Relaxed structures: bilayer MnSe2

The layers stand free in vacuum.

One layer alone (MnSe2), relaxed in r2SCAN+rVV10:
3
Lattice="3.535 0 0 -1.7675 3.0614 0 0 0 25.92" pbc="T T F"
Se 1.767 1.02 14.514
Mn 0 0 15.915
Se 0 2.041 17.315
